Relaxed structures: Fm-3m Al(100) on Pm-3m VIr3(100)

9 cells of Al(100) on 5 of VIr3(100), with [01-1] along [012]; the film is strained by +0.7% and +0.7% in the plane and −0.7% along its normal. The learned potential PET-MAD placed the film on the substrate, for up to three pairs of terminations. DFT then relaxed up to 6 Å on each side of the interface, with the rest of the substrate held and the rest of the film rigid, and the same atoms of each slab alone.

The interface (Al54Ir60V20), relaxed in r2SCAN+rVV10:
134
Lattice="3.7997 7.5993 0 -7.5993 3.7997 0 0 0 38.4" pbc="T T F"
Ir -1.899 1.896 6.57
Ir -5.699 5.696 6.57
Ir -1.899 5.696 6.57
Ir 1.901 5.696 6.57
Ir -1.899 9.495 6.57
V -7.593 3.798 6.68
V -3.793 3.798 6.68
V 0.007 3.798 6.68
V -3.793 7.598 6.68
V 0.007 7.598 6.68
Ir 0.001 1.897 8.443
Ir -5.699 3.798 8.443
Ir -1.899 3.798 8.443
Ir -3.799 5.696 8.443
Ir 0.001 5.696 8.443
Ir -5.699 7.598 8.443
Ir -1.899 7.598 8.443
Ir 1.9 7.598 8.443
Ir -3.799 9.496 8.443
Ir 0.001 9.496 8.443
Ir -1.902 1.898 10.365
V -7.596 3.798 10.448
V -3.796 3.798 10.448
V 0.003 3.798 10.448
Ir -5.701 5.697 10.365
Ir -1.902 5.697 10.365
Ir 1.898 5.697 10.365
V -3.796 7.597 10.448
V 0.003 7.597 10.448
Ir -1.902 9.497 10.365
Ir -3.8 1.9 12.278
Ir 0 1.9 12.278
Ir -5.7 3.8 12.278
Ir -1.9 3.8 12.278
Ir 1.9 3.8 12.278
Ir -3.8 5.7 12.278
Ir 0 5.7 12.278
Ir -1.9 7.599 12.278
Ir 1.9 7.599 12.278
Ir -3.8 9.499 12.278
V 0 0 14.178
Ir -1.9 1.9 14.178
V -3.8 3.8 14.178
V 0 3.8 14.178
Ir -5.699 5.699 14.178
Ir -1.9 5.7 14.178
Ir 1.9 5.7 14.178
V -3.8 7.599 14.178
V 0 7.599 14.178
Ir -1.9 9.499 14.178
Ir 0 1.9 16.047
Ir -1.9 7.599 16.047
Ir -5.704 3.801 16.055
Ir -1.896 3.799 16.055
Ir -3.798 5.704 16.055
Ir 0.006 5.695 16.053
Ir -5.695 7.605 16.053
Ir 1.895 7.594 16.053
Ir -3.805 9.504 16.053
Ir -0.001 9.495 16.055
Ir -1.881 1.878 17.959
V -3.799 3.8 18.046
V -0.001 3.804 18.045
Ir -5.719 5.722 17.959
Ir -1.878 5.719 17.959
Ir 1.899 5.7 17.997
V -3.804 7.598 18.045
V 0.005 7.601 18.045
Ir -1.923 9.48 17.959
V -3.798 11.395 18.045
Ir 0 1.9 19.847
Ir -5.698 3.807 19.773
Ir -1.902 3.793 19.773
Ir -3.793 5.698 19.773
Ir -1.9 7.6 19.847
Ir -0.007 9.501 19.773
Ir -0.006 5.69 19.874
Ir -5.69 7.594 19.874
Ir 1.889 7.605 19.874
Ir -3.794 9.509 19.874
Al -0.037 0.109 21.614
Al -2.124 2.048 21.576
Al 0.038 3.692 21.617
Al -2.049 5.475 21.578
Al -5.475 5.551 21.576
Al -3.692 7.638 21.615
Al -0.109 7.562 21.616
Al -1.753 9.723 21.575
Al 1.9 5.701 21.667
Al -3.805 3.811 23.744
Al -0.045 5.205 23.831
Al -5.197 7.569 23.832
Al 1.391 7.651 23.833
Al -3.762 10.015 23.835
Al -1.225 2.619 23.954
Al -6.387 5.004 23.954
Al -2.611 6.391 23.953
Al -1.196 8.829 23.954
Al -0.648 0.629 25.849
Al -3.163 1.921 25.827
Al -5.694 3.17 25.827
Al 0.639 3.194 25.849
Al -1.914 4.452 25.827
Al -4.445 5.701 25.827
Al 1.895 5.711 25.801
Al -0.622 6.967 25.849
Al -3.186 8.253 25.849
Al -1.271 2.544 27.789
Al -3.804 3.811 27.789
Al -6.337 5.077 27.789
Al -0.004 5.077 27.789
Al -2.537 6.344 27.789
Al -5.07 7.611 27.789
Al 1.262 7.611 27.789
Al -1.271 8.877 27.789
Al -3.804 10.144 27.789
Al -0.638 0.645 29.791
Al -3.171 1.911 29.791
Al -5.704 3.178 29.791
Al 0.629 3.178 29.791
Al -1.904 4.444 29.791
Al -4.437 5.711 29.791
Al 1.896 5.711 29.791
Al -0.637 6.977 29.791
Al -3.171 8.244 29.791
Al -1.27 2.543 31.811
Al -3.803 3.809 31.811
Al -6.336 5.076 31.811
Al -0.003 5.076 31.811
Al -2.536 6.342 31.811
Al -5.07 7.609 31.811
Al 1.263 7.609 31.811
Al -1.27 8.875 31.811
Al -3.803 10.142 31.811

The strained slab of Fm-3m Al(100) alone (Al54), relaxed in r2SCAN+rVV10:
54
Lattice="3.7997 7.5993 0 -7.5993 3.7997 0 0 0 24" pbc="T T F"
Al -0.638 0.647 7.115
Al -3.171 1.914 7.115
Al -5.704 3.181 7.115
Al 0.628 3.181 7.115
Al -1.905 4.447 7.115
Al -4.438 5.714 7.115
Al 1.895 5.714 7.115
Al -0.638 6.98 7.115
Al -3.171 8.247 7.115
Al -1.271 2.547 9.056
Al -3.805 3.814 9.056
Al -6.338 5.08 9.056
Al -0.005 5.08 9.056
Al -2.538 6.347 9.056
Al -5.071 7.614 9.056
Al 1.262 7.614 9.056
Al -1.271 8.88 9.056
Al -3.804 10.147 9.056
Al -0.638 0.647 10.966
Al -3.171 1.914 10.966
Al -5.704 3.181 10.966
Al 0.628 3.181 10.966
Al -1.905 4.447 10.966
Al -4.438 5.714 10.966
Al 1.895 5.714 10.966
Al -0.638 6.98 10.966
Al -3.171 8.247 10.966
Al -1.272 2.547 13.004
Al -3.805 3.814 13.004
Al -6.338 5.08 13.004
Al -0.005 5.08 13.004
Al -2.538 6.347 13.004
Al -5.071 7.614 13.004
Al 1.261 7.614 13.004
Al -1.272 8.88 13.004
Al -3.805 10.147 13.004
Al -0.639 0.648 15.006
Al -3.172 1.914 15.006
Al -5.705 3.181 15.006
Al 0.628 3.181 15.006
Al -1.905 4.447 15.006
Al -4.438 5.714 15.006
Al 1.895 5.714 15.006
Al -0.638 6.981 15.006
Al -3.172 8.247 15.006
Al -1.271 2.546 17.026
Al -3.804 3.812 17.026
Al -6.337 5.079 17.026
Al -0.004 5.079 17.026
Al -2.537 6.345 17.026
Al -5.071 7.612 17.026
Al 1.262 7.612 17.026
Al -1.271 8.879 17.026
Al -3.804 10.145 17.026

The interface (Al54Ir60V20), relaxed in r2SCAN+rVV10:
134
Lattice="3.7997 7.5993 0 -7.5993 3.7997 0 0 0 38.4" pbc="T T F"
Ir -3.798 1.901 6.59
Ir 0.002 1.901 6.59
Ir -5.693 3.799 6.59
Ir -1.894 3.799 6.59
Ir -3.798 5.701 6.59
Ir 0.002 5.701 6.59
Ir -5.693 7.599 6.59
Ir -1.894 7.599 6.59
Ir 1.906 7.599 6.59
Ir -3.798 9.5 6.59
V -7.594 3.8 8.309
V -3.795 3.8 8.309
V 0.005 3.8 8.309
V -3.795 7.6 8.309
V 0.005 7.6 8.309
Ir -1.901 1.899 8.373
Ir -5.701 5.699 8.373
Ir -1.901 5.699 8.373
Ir 1.898 5.699 8.373
Ir -1.901 9.498 8.373
Ir -3.8 1.899 10.297
Ir 0 1.9 10.297
Ir -5.7 3.8 10.297
Ir -1.9 3.8 10.297
Ir 1.899 3.8 10.297
Ir -3.8 5.699 10.297
Ir 0 5.699 10.297
Ir -1.9 7.6 10.297
Ir 1.899 7.6 10.297
Ir -3.799 9.499 10.297
V 0 0 12.174
Ir -1.9 1.9 12.174
V -3.8 3.8 12.174
V 0 3.8 12.174
Ir -5.699 5.699 12.174
Ir -1.9 5.7 12.174
Ir 1.9 5.7 12.174
V -3.8 7.599 12.174
V 0 7.599 12.174
Ir -1.9 9.499 12.174
Ir -3.8 1.9 14.073
Ir 0 1.9 14.073
Ir -5.7 3.8 14.073
Ir -1.9 3.8 14.073
Ir 1.9 3.8 14.073
Ir -3.8 5.7 14.073
Ir 0 5.7 14.073
Ir -1.9 7.599 14.073
Ir 1.9 7.599 14.073
Ir -3.8 9.499 14.073
V 0.002 0.004 15.907
V -3.8 3.799 15.908
V 0.003 3.801 15.908
V -3.8 7.597 15.907
V 0.001 7.6 15.91
Ir -1.898 1.908 15.98
Ir -5.7 5.7 15.978
Ir -1.902 5.692 15.98
Ir 1.899 5.7 15.977
Ir -1.9 9.499 15.977
Ir -3.788 1.9 17.899
Ir -0.001 1.908 17.905
Ir -5.685 3.808 17.894
Ir -1.9 3.801 17.929
Ir 1.886 3.793 17.894
Ir -3.798 5.693 17.905
Ir -0.011 5.702 17.899
Ir -1.898 7.588 17.893
Ir 1.898 7.612 17.892
Ir -3.799 9.5 17.908
V -3.809 7.627 19.604
V 0 7.601 19.627
V -3.788 11.373 19.603
V -3.804 3.789 19.657
V 0.003 3.813 19.654
Ir -5.698 5.7 19.845
Ir 1.877 5.707 19.786
Ir -1.876 9.494 19.788
Ir -1.891 1.9 19.862
Ir -1.91 5.701 19.862
Al 0.103 1.943 21.599
Al -5.856 3.57 21.589
Al -3.903 5.658 21.607
Al -0.045 5.866 21.608
Al 2.18 7.447 21.581
Al -5.552 7.826 21.581
Al -2.176 7.756 21.586
Al 0.049 9.341 21.61
Al -1.895 3.803 21.66
Al -3.846 3.35 23.745
Al -3.788 9.531 23.677
Al -1.407 1.871 23.817
Al 0.073 4.294 23.753
Al -2.365 5.776 23.813
Al -6.393 4.53 23.939
Al -4.972 6.931 23.941
Al 1.225 6.909 23.93
Al -1.21 8.344 23.929
Al 0.632 2.577 25.822
Al -1.887 3.827 25.758
Al -4.403 5.076 25.819
Al 1.926 5.086 25.79
Al -0.625 6.338 25.82
Al -3.145 7.648 25.799
Al 3.173 7.605 25.797
Al 0.649 8.916 25.818
Al -1.9 10.169 25.79
Al -1.253 1.927 27.76
Al -3.786 3.194 27.76
Al -6.319 4.46 27.76
Al 0.013 4.46 27.76
Al -2.52 5.727 27.76
Al -5.053 6.993 27.76
Al 1.28 6.993 27.76
Al -1.253 8.26 27.76
Al -3.786 9.526 27.76
Al 0.647 2.561 29.763
Al -1.886 3.827 29.763
Al -4.42 5.094 29.763
Al 1.913 5.094 29.763
Al -0.62 6.36 29.763
Al -3.153 7.627 29.763
Al 3.18 7.627 29.763
Al 0.647 8.893 29.763
Al -1.887 10.16 29.763
Al -1.252 1.925 31.782
Al -3.785 3.192 31.782
Al -6.319 4.459 31.782
Al 0.014 4.459 31.782
Al -2.519 5.725 31.782
Al -5.052 6.992 31.782
Al 1.281 6.992 31.782
Al -1.252 8.258 31.782
Al -3.785 9.525 31.782
